Relaxed structures from a DFT study of these cases:
- the reaction Hf* + F* + H2(g) → HfH* + HF(g) at a top Hf atom (originally bonded to 6 F) on HfF4(100)
- the reaction HfH* + 3 F* → Hf vacancy + HfHF3(g) at a top Hf atom (originally bonded to 6 F) on HfF4(100)
- the reaction Hf* + 4 F* → Hf vacancy + HfF4(g) at a top Hf atom (originally bonded to 6 F) on HfF4(100)
- the reaction Hf* + 4 F* + H2(g) → Hf vacancy + HfHF3(g) + HF(g) at a top Hf atom (originally bonded to 6 F) on HfF4(100)
- the etch reaction HfF4(s) + H2(g) → HfHF3(g) + HF(g) of bulk HfF4 (C2/c)
- the reaction Hf* + F* + SiH4(g) → HfH* + SiH3F(g) at a top Hf atom (originally bonded to 6 F) on HfF4(100)
- the reaction Hf* + 4 F* + SiH4(g) → Hf vacancy + HfHF3(g) + SiH3F(g) at a top Hf atom (originally bonded to 6 F) on HfF4(100)
- a top Hf atom (originally bonded to 6 F) carrying 1 H (the surface has 1 F fewer) on HfF4(100)

They can include metastable forms and reference structures, such as a clean host or a free molecule. Learned potentials proposed many of the starting structures, and made any amorphous part.

A slab (F127HHf32), relaxed in r2SCAN+rVV10 with the first 54 atoms held:
160
Lattice="12.5099 0 0 -3.1301 12.1119 0 0 0 32.5" pbc="T T F"
F 6.862 3.337 6
F -0.847 4.198 6.009
F -0.958 9.393 6
F 3.844 10.254 6.009
F 12.185 1.041 6.611
F 3.534 3.062 6.595
F 4.365 7.097 6.611
F 8.224 9.118 6.595
F 9.27 5.714 6.898
F 1.45 11.769 6.898
F 7.005 0.626 7.086
F -0.815 6.682 7.086
F 9.272 3.13 7.294
F 1.452 9.186 7.294
Hf 7.364 2.529 7.61
Hf 10.753 4.718 7.566
Hf -0.456 8.585 7.61
Hf 2.933 10.774 7.566
F 1.586 2.205 8.095
F 6.276 8.261 8.095
F 4.196 5.037 8.199
F 8.885 11.093 8.199
F 5.468 2.561 8.308
F 10.158 8.617 8.308
F 11.482 2.902 8.389
F 3.661 8.958 8.389
Hf -0.117 1.059 8.47
Hf 3.429 3.119 8.461
Hf 4.573 7.115 8.47
Hf 8.118 9.175 8.461
F 7.421 4.031 8.985
F -0.319 5.206 9.028
F -0.399 10.087 8.985
F 4.371 11.262 9.028
F 1.973 4.347 9.243
F 6.662 10.404 9.243
F 10.512 0.708 9.254
F 3.602 1.217 9.28
F 8.157 1.512 9.276
F 6.129 6.044 9.302
F 2.691 6.764 9.254
F 8.292 7.274 9.28
F 0.337 7.568 9.277
F -1.691 12.1 9.302
F 9.638 5.04 9.384
F 1.818 11.096 9.384
F 0.243 1.979 10.409
F 4.248 3.604 10.396
Hf 7.881 5.522 10.368
Hf 1.084 5.927 10.354
F 4.932 8.034 10.41
F 8.938 9.661 10.396
Hf 0.06 11.578 10.368
Hf 5.774 11.983 10.354
F 7.159 0.32 11.416
F 8.668 3.903 11.447
F 6.287 4.599 11.413
F 2.778 5.397 11.413
F -0.669 6.365 11.399
F -1.535 10.658 11.41
F 7.466 11.455 11.416
F 4.669 0.394 11.498
F 2.291 0.925 11.519
F 9.434 1.507 11.526
F 0.609 4.204 11.454
F 9.349 6.445 11.504
F 6.977 6.977 11.525
F 1.619 7.565 11.525
F 0.842 9.978 11.477
F 5.298 10.26 11.456
F 0.003 0.389 12.337
Hf 0.916 2.273 12.332
Hf 4.386 4.428 12.311
F 4.687 6.449 12.339
Hf 5.602 8.327 12.335
Hf 9.073 10.485 12.31
F 2.786 3.084 12.371
F 7.47 9.139 12.37
F 5.171 2.573 12.743
F 11.427 2.568 12.718
F 3.603 8.634 12.712
F 9.859 8.63 12.722
Hf 5.958 0.71 13.114
F 7.555 2.068 13.141
Hf 9.434 2.87 13.123
F 10.352 4.754 13.061
Hf 10.656 6.772 13.101
F -0.267 8.129 13.073
Hf 1.612 8.927 13.14
F 2.506 10.812 13.088
F 0.9 3.618 13.934
F 8.099 4.238 13.942
F 5.692 4.772 13.919
F -0.204 5.788 13.918
F 5.584 9.657 13.945
F -2.116 10.819 13.914
F 4.485 11.821 13.916
F 3.99 0.515 13.963
F 9.744 0.983 14.033
F 1.59 1.225 14.032
F 3.172 4.924 13.969
F 8.728 6.608 13.998
F 1.913 7.054 14.038
F 6.279 7.264 14.045
F 7.866 10.967 13.975
F 0.269 10.219 14.058
F 10.155 3.212 15.046
F -1.715 7.513 15.023
F 6.05 1.37 15.051
Hf 1.425 5.271 15.072
Hf 7.175 5.683 15.074
F 2.387 9.265 15.065
Hf 6.112 11.32 15.074
Hf -0.675 11.753 15.086
F 7.014 9.735 16.048
F 8.301 0.769 16.14
F 2.331 3.707 16.06
F 6.809 3.832 16.069
F -0.179 4.426 16.141
F -2.454 12.081 16.145
F 8.894 5.208 16.205
F 0.491 6.818 16.164
F -1.087 10.003 16.207
F 4.512 10.47 16.183
F 1.082 11.307 16.2
F 5.47 5.869 16.25
F 2.807 1.193 16.399
F 2.786 6.122 16.425
F 7.514 7.239 16.388
F 10.569 0.015 16.467
Hf 6.879 2.008 16.978
Hf 10.461 4.114 16.988
Hf -0.946 8.075 16.965
F 9.556 8.496 17.032
Hf 2.613 10.205 16.997
F 11.514 2.282 17.121
F 4.872 2.462 17.053
F 0.952 8.969 17.226
F 8.809 2.886 17.279
F 10.869 6.136 17.328
F 3.606 8.358 17.286
F 6.197 0.088 17.374
Hf 12.018 0.456 17.833
Hf 4.205 6.526 17.816
Hf 2.916 2.691 17.874
Hf 7.627 8.753 17.86
F 4.025 4.531 18.134
F 8.821 10.571 18.144
F 5.929 7.413 18.292
F 1.269 1.25 18.356
F 1.536 3.832 18.531
F 6.334 9.977 18.551
F 6.83 2.262 18.832
F -0.988 8.259 18.827
F 10.579 4.042 18.852
F 2.599 10.165 18.868
F 11.113 0.75 19.443
F 3.651 1.939 19.429
F 8.34 7.95 19.401
H 3.561 6.634 19.513

A slab (F127HHf32), relaxed in r2SCAN+rVV10 with the first 54 atoms held:
160
Lattice="12.5099 0 0 -3.1301 12.1119 0 0 0 32.5" pbc="T T F"
F 6.862 3.337 6
F -0.847 4.198 6.009
F -0.958 9.393 6
F 3.844 10.254 6.009
F 12.185 1.041 6.611
F 3.534 3.062 6.595
F 4.365 7.097 6.611
F 8.224 9.118 6.595
F 9.27 5.714 6.898
F 1.45 11.769 6.898
F 7.005 0.626 7.086
F -0.815 6.682 7.086
F 9.272 3.13 7.294
F 1.452 9.186 7.294
Hf 7.364 2.529 7.61
Hf 10.753 4.718 7.566
Hf -0.456 8.585 7.61
Hf 2.933 10.774 7.566
F 1.586 2.205 8.095
F 6.276 8.261 8.095
F 4.196 5.037 8.199
F 8.885 11.093 8.199
F 5.468 2.561 8.308
F 10.158 8.617 8.308
F 11.482 2.902 8.389
F 3.661 8.958 8.389
Hf -0.117 1.059 8.47
Hf 3.429 3.119 8.461
Hf 4.573 7.115 8.47
Hf 8.118 9.175 8.461
F 7.421 4.031 8.985
F -0.319 5.206 9.028
F -0.399 10.087 8.985
F 4.371 11.262 9.028
F 1.973 4.347 9.243
F 6.662 10.404 9.243
F 10.512 0.708 9.254
F 3.602 1.217 9.28
F 8.157 1.512 9.276
F 6.129 6.044 9.302
F 2.691 6.764 9.254
F 8.292 7.274 9.28
F 0.337 7.568 9.277
F -1.691 12.1 9.302
F 9.638 5.04 9.384
F 1.818 11.096 9.384
F 0.243 1.979 10.409
F 4.248 3.604 10.396
Hf 7.881 5.522 10.368
Hf 1.084 5.927 10.354
F 4.932 8.034 10.41
F 8.938 9.661 10.396
Hf 0.06 11.578 10.368
Hf 5.774 11.983 10.354
F 7.151 0.305 11.403
F 6.287 4.602 11.425
F 2.781 5.4 11.41
F -0.666 6.36 11.411
F -1.535 10.654 11.411
F 7.469 11.454 11.414
F 4.663 0.398 11.501
F 2.286 0.918 11.521
F 9.436 1.509 11.522
F 8.66 3.917 11.466
F 0.612 4.204 11.455
F 9.353 6.452 11.5
F 6.979 6.98 11.523
F 1.621 7.569 11.515
F 0.842 9.974 11.465
F 5.302 10.258 11.455
F 0 0.391 12.345
Hf 0.912 2.27 12.332
Hf 4.384 4.427 12.311
F 4.692 6.445 12.344
Hf 5.606 8.327 12.336
Hf 9.076 10.484 12.31
F 2.781 3.079 12.358
F 7.475 9.139 12.372
F 5.167 2.577 12.744
F 11.421 2.578 12.706
F 3.606 8.629 12.712
F 9.856 8.631 12.738
Hf 5.964 0.711 13.105
F 7.552 2.066 13.084
Hf 9.427 2.874 13.132
F 10.328 4.758 13.074
Hf 10.647 6.77 13.111
F -0.268 8.126 13.083
Hf 1.612 8.924 13.125
F 2.515 10.811 13.071
F 0.891 3.607 13.936
F -0.216 5.778 13.932
F 5.594 9.666 13.94
F -2.114 10.82 13.921
F 4.486 11.831 13.917
F 4.019 0.523 13.987
F 9.741 0.993 14.031
F 1.605 1.218 14.034
F 8.075 4.172 14.036
F 5.671 4.776 13.958
F 3.161 4.905 13.953
F 8.718 6.587 13.996
F 1.904 7.043 14.021
F 6.276 7.268 14.048
F 0.273 10.235 14.026
F 7.873 10.977 13.971
F 6.09 1.432 15.03
F 10.191 3.215 15.046
F -1.708 7.496 15.038
F 2.38 9.262 15.042
Hf 1.425 5.262 15.066
Hf 7.142 5.692 15.109
Hf 6.125 11.327 15.07
Hf -0.659 11.745 15.087
F 8.312 0.775 16.14
F 2.32 3.686 16.056
F 7.036 9.751 16.052
F 6.724 3.93 16.209
F -0.17 4.424 16.156
F 8.895 5.225 16.218
H 5.507 5.993 16.196
F 0.533 6.804 16.188
F -1.057 9.98 16.191
F 4.536 10.484 16.157
F 1.099 11.284 16.197
F -2.434 12.056 16.168
F 2.874 6.089 16.334
F 2.809 1.172 16.412
F 7.517 7.252 16.389
F 10.585 0.033 16.456
Hf 6.884 2.012 16.971
F 4.868 2.391 17.045
Hf 10.457 4.127 16.979
Hf -0.919 8.067 16.973
F 9.58 8.494 17.047
Hf 2.654 10.178 16.973
F 11.503 2.291 17.136
F 3.71 8.337 17.114
F 8.794 2.9 17.242
F 0.99 8.956 17.239
F 10.891 6.138 17.341
F 6.212 0.071 17.351
Hf 4.263 6.506 17.75
Hf 12.024 0.468 17.828
Hf 2.94 2.693 17.868
Hf 7.643 8.756 17.865
F 4.147 4.51 18.043
F 8.813 10.581 18.14
F 1.258 1.321 18.348
F 5.987 7.358 18.305
F 1.647 3.919 18.548
F 6.315 9.945 18.544
F 6.843 2.217 18.831
F 10.541 4.041 18.846
F -0.962 8.273 18.832
F 2.743 10.073 18.837
F 11.12 0.733 19.443
F 3.667 1.96 19.435
F 3.403 6.723 19.398
F 8.368 7.992 19.42

A slab (F127HHf32), relaxed in r2SCAN+rVV10 with the first 54 atoms held:
160
Lattice="12.5099 0 0 -3.1301 12.1119 0 0 0 32.5" pbc="T T F"
F 6.862 3.337 6
F -0.847 4.198 6.009
F -0.958 9.393 6
F 3.844 10.254 6.009
F 12.185 1.041 6.611
F 3.534 3.062 6.595
F 4.365 7.097 6.611
F 8.224 9.118 6.595
F 9.27 5.714 6.898
F 1.45 11.769 6.898
F 7.005 0.626 7.086
F -0.815 6.682 7.086
F 9.272 3.13 7.294
F 1.452 9.186 7.294
Hf 7.364 2.529 7.61
Hf 10.753 4.718 7.566
Hf -0.456 8.585 7.61
Hf 2.933 10.774 7.566
F 1.586 2.205 8.095
F 6.276 8.261 8.095
F 4.196 5.037 8.199
F 8.885 11.093 8.199
F 5.468 2.561 8.308
F 10.158 8.617 8.308
F 11.482 2.902 8.389
F 3.661 8.958 8.389
Hf -0.117 1.059 8.47
Hf 3.429 3.119 8.461
Hf 4.573 7.115 8.47
Hf 8.118 9.175 8.461
F 7.421 4.031 8.985
F -0.319 5.206 9.028
F -0.399 10.087 8.985
F 4.371 11.262 9.028
F 1.973 4.347 9.243
F 6.662 10.404 9.243
F 10.512 0.708 9.254
F 3.602 1.217 9.28
F 8.157 1.512 9.276
F 6.129 6.044 9.302
F 2.691 6.764 9.254
F 8.292 7.274 9.28
F 0.337 7.568 9.277
F -1.691 12.1 9.302
F 9.638 5.04 9.384
F 1.818 11.096 9.384
F 0.243 1.979 10.409
F 4.248 3.604 10.396
Hf 7.881 5.522 10.368
Hf 1.084 5.927 10.354
F 4.932 8.034 10.41
F 8.938 9.661 10.396
Hf 0.06 11.578 10.368
Hf 5.774 11.983 10.354
F 7.157 0.307 11.415
F 6.286 4.6 11.411
F 2.78 5.4 11.412
F -0.668 6.369 11.404
F -1.536 10.658 11.412
F 7.468 11.456 11.416
F 4.664 0.392 11.504
F 2.289 0.924 11.52
F 9.437 1.51 11.52
F 8.663 3.914 11.464
F 0.609 4.205 11.451
F 9.353 6.451 11.498
F 6.979 6.979 11.522
F 1.615 7.566 11.524
F 0.84 9.972 11.467
F 5.301 10.259 11.455
F 0.001 0.393 12.347
Hf 0.916 2.272 12.332
Hf 4.386 4.428 12.309
F 4.692 6.447 12.342
Hf 5.604 8.327 12.334
Hf 9.075 10.486 12.313
F 2.784 3.085 12.368
F 7.472 9.14 12.37
F 5.17 2.572 12.731
F 11.424 2.573 12.706
F 3.604 8.631 12.71
F 9.856 8.632 12.736
Hf 5.961 0.712 13.114
F 7.556 2.063 13.104
Hf 9.434 2.866 13.128
F 10.333 4.756 13.074
Hf 10.65 6.77 13.103
F -0.269 8.129 13.098
Hf 1.61 8.928 13.133
F 2.512 10.811 13.075
F 0.89 3.616 13.927
F 5.7 4.761 13.92
F -0.208 5.782 13.909
F 5.587 9.664 13.942
F -2.117 10.828 13.922
F 4.47 11.827 13.944
F 4.018 0.528 13.99
F 9.733 0.979 14.03
F 1.605 1.226 14.038
F 8.09 4.187 14.008
F 3.176 4.923 13.963
F 8.701 6.585 13.979
F 1.92 7.047 14.028
F 6.283 7.271 14.041
F 0.271 10.243 14.028
F 7.867 10.967 13.978
F 6.075 1.443 15.04
F 10.186 3.203 15.043
F -1.746 7.483 15.032
Hf 1.423 5.271 15.061
Hf 7.162 5.684 15.079
F 2.376 9.26 15.052
Hf 6.117 11.316 15.081
Hf -0.661 11.754 15.095
F 2.33 3.675 16.012
F -0.17 4.432 16.146
F 0.483 6.834 16.135
F 7.024 9.735 16.061
F 8.308 0.761 16.155
F 6.771 3.911 16.174
F 8.914 5.224 16.188
F 5.385 5.961 16.179
F -1.078 9.979 16.182
F 4.527 10.458 16.182
F 1.085 11.275 16.202
F -2.428 12.067 16.176
F 2.833 1.181 16.423
F 2.755 6.074 16.447
F 7.497 7.221 16.409
F 10.587 0.024 16.453
Hf 6.886 2.01 16.977
Hf 10.464 4.12 16.978
Hf -0.948 8.07 16.967
F 9.549 8.492 17.046
Hf 2.634 10.172 16.991
F 11.51 2.286 17.123
F 4.881 2.481 17.078
F 8.801 2.897 17.247
F 3.629 8.312 17.206
F 0.962 8.957 17.247
F 6.187 0.079 17.336
F 10.885 6.133 17.346
Hf 12.021 0.465 17.837
Hf 4.201 6.46 17.822
Hf 2.927 2.749 17.851
Hf 7.611 8.734 17.875
H 4.032 4.508 18.015
F 8.778 10.576 18.151
F 5.941 7.322 18.34
F 1.247 1.322 18.361
F 1.59 3.956 18.483
F 6.277 9.916 18.551
F 6.864 2.191 18.839
F 10.552 4.033 18.843
F -0.987 8.272 18.827
F 2.687 10.121 18.86
F 11.09 0.751 19.434
F 8.35 7.977 19.425
F 3.649 2.098 19.456
F 3.389 6.55 19.5

A slab (F127HHf32), relaxed in r2SCAN+rVV10 with the first 54 atoms held:
160
Lattice="12.5099 0 0 -3.1301 12.1119 0 0 0 32.5" pbc="T T F"
F 6.862 3.337 6
F -0.847 4.198 6.009
F -0.958 9.393 6
F 3.844 10.254 6.009
F 12.185 1.041 6.611
F 3.534 3.062 6.595
F 4.365 7.097 6.611
F 8.224 9.118 6.595
F 9.27 5.714 6.898
F 1.45 11.769 6.898
F 7.005 0.626 7.086
F -0.815 6.682 7.086
F 9.272 3.13 7.294
F 1.452 9.186 7.294
Hf 7.364 2.529 7.61
Hf 10.753 4.718 7.566
Hf -0.456 8.585 7.61
Hf 2.933 10.774 7.566
F 1.586 2.205 8.095
F 6.276 8.261 8.095
F 4.196 5.037 8.199
F 8.885 11.093 8.199
F 5.468 2.561 8.308
F 10.158 8.617 8.308
F 11.482 2.902 8.389
F 3.661 8.958 8.389
Hf -0.117 1.059 8.47
Hf 3.429 3.119 8.461
Hf 4.573 7.115 8.47
Hf 8.118 9.175 8.461
F 7.421 4.031 8.985
F -0.319 5.206 9.028
F -0.399 10.087 8.985
F 4.371 11.262 9.028
F 1.973 4.347 9.243
F 6.662 10.404 9.243
F 10.512 0.708 9.254
F 3.602 1.217 9.28
F 8.157 1.512 9.276
F 6.129 6.044 9.302
F 2.691 6.764 9.254
F 8.292 7.274 9.28
F 0.337 7.568 9.277
F -1.691 12.1 9.302
F 9.638 5.04 9.384
F 1.818 11.096 9.384
F 0.243 1.979 10.409
F 4.248 3.604 10.396
Hf 7.881 5.522 10.368
Hf 1.084 5.927 10.354
F 4.932 8.034 10.41
F 8.938 9.661 10.396
Hf 0.06 11.578 10.368
Hf 5.774 11.983 10.354
F 7.15 0.312 11.404
F 0.611 4.202 11.447
F 6.287 4.604 11.403
F 2.782 5.404 11.413
F -0.661 6.367 11.418
F -1.538 10.648 11.418
F 7.464 11.459 11.431
F 4.657 0.395 11.503
F 2.282 0.908 11.535
F 9.437 1.517 11.506
F 8.664 3.914 11.464
F 9.353 6.439 11.52
F 6.977 6.987 11.5
F 1.621 7.569 11.516
F 0.846 9.968 11.451
F 5.299 10.264 11.466
Hf 0.916 2.271 12.341
F 2.785 3.075 12.35
Hf 4.384 4.429 12.301
Hf 5.607 8.328 12.332
Hf 9.078 10.479 12.316
F -0.003 0.385 12.359
F 4.693 6.453 12.359
F 7.472 9.146 12.353
F 5.169 2.574 12.716
F 11.425 2.567 12.704
F 3.611 8.646 12.722
F 9.853 8.622 12.756
Hf 5.949 0.719 13.107
F 7.556 2.061 13.095
Hf 9.434 2.869 13.116
F 10.354 4.745 13.077
Hf 10.666 6.76 13.127
F -0.266 8.13 13.106
Hf 1.609 8.925 13.124
F 2.505 10.819 13.077
F 0.903 3.621 13.919
F 5.718 4.751 13.892
F -2.139 10.819 13.94
F 4.474 11.826 13.9
F 4.006 0.547 14.004
F 9.741 0.968 13.987
F 8.095 4.175 14.012
F 3.2 4.882 13.965
F -0.199 5.797 13.957
F 8.746 6.564 14.018
F 1.937 7.031 14.011
F 6.372 7.28 13.986
F 5.612 9.65 13.972
F 0.249 10.278 13.967
F 7.86 10.92 14.016
F 1.58 1.212 14.068
F 6.073 1.446 15.025
F 10.19 3.179 15.041
F 2.291 9.26 15.043
Hf 6.091 11.354 15.046
Hf 1.479 5.261 15.096
Hf 7.146 5.668 15.073
F -1.712 7.496 15.068
Hf -0.662 11.736 15.098
F 2.291 3.612 16.034
F 5.384 6.149 16.019
F 8.293 0.786 16.124
F -0.178 4.455 16.139
F -1.04 9.914 16.145
F 4.502 10.496 16.141
F 6.715 3.932 16.17
F 8.903 5.209 16.193
F 0.565 6.835 16.19
F 6.915 9.838 16.25
F 1.071 11.251 16.199
F -2.445 11.942 16.241
F 10.595 0.096 16.373
F 2.843 5.991 16.419
F 7.576 7.222 16.409
F 2.781 1.142 16.461
Hf 6.852 2.022 16.983
Hf 10.46 4.123 16.962
Hf -0.869 8.046 16.977
Hf 2.648 10.141 16.993
F 11.563 2.305 17.115
F 4.855 2.452 17.095
F 3.568 8.306 17.069
F 9.588 8.515 17.077
F 8.79 2.9 17.228
F 6.181 0.079 17.311
F 10.883 6.139 17.341
F 0.962 8.974 17.354
Hf 11.978 0.489 17.82
Hf 7.707 8.683 17.789
Hf 2.874 2.694 17.896
Hf 4.362 6.499 17.873
F 5.788 8.227 18.108
F 3.854 4.509 18.176
F 8.461 10.58 18.22
F 1.221 1.152 18.429
H 5.992 5.838 18.427
F 1.375 3.713 18.495
F 6.887 2.137 18.846
F 10.548 4.023 18.826
F -1.033 8.256 18.835
F 2.845 10.123 18.855
F 10.957 0.763 19.367
F 3.583 1.919 19.453
F 3.583 6.924 19.522
F 8.167 8.088 19.498
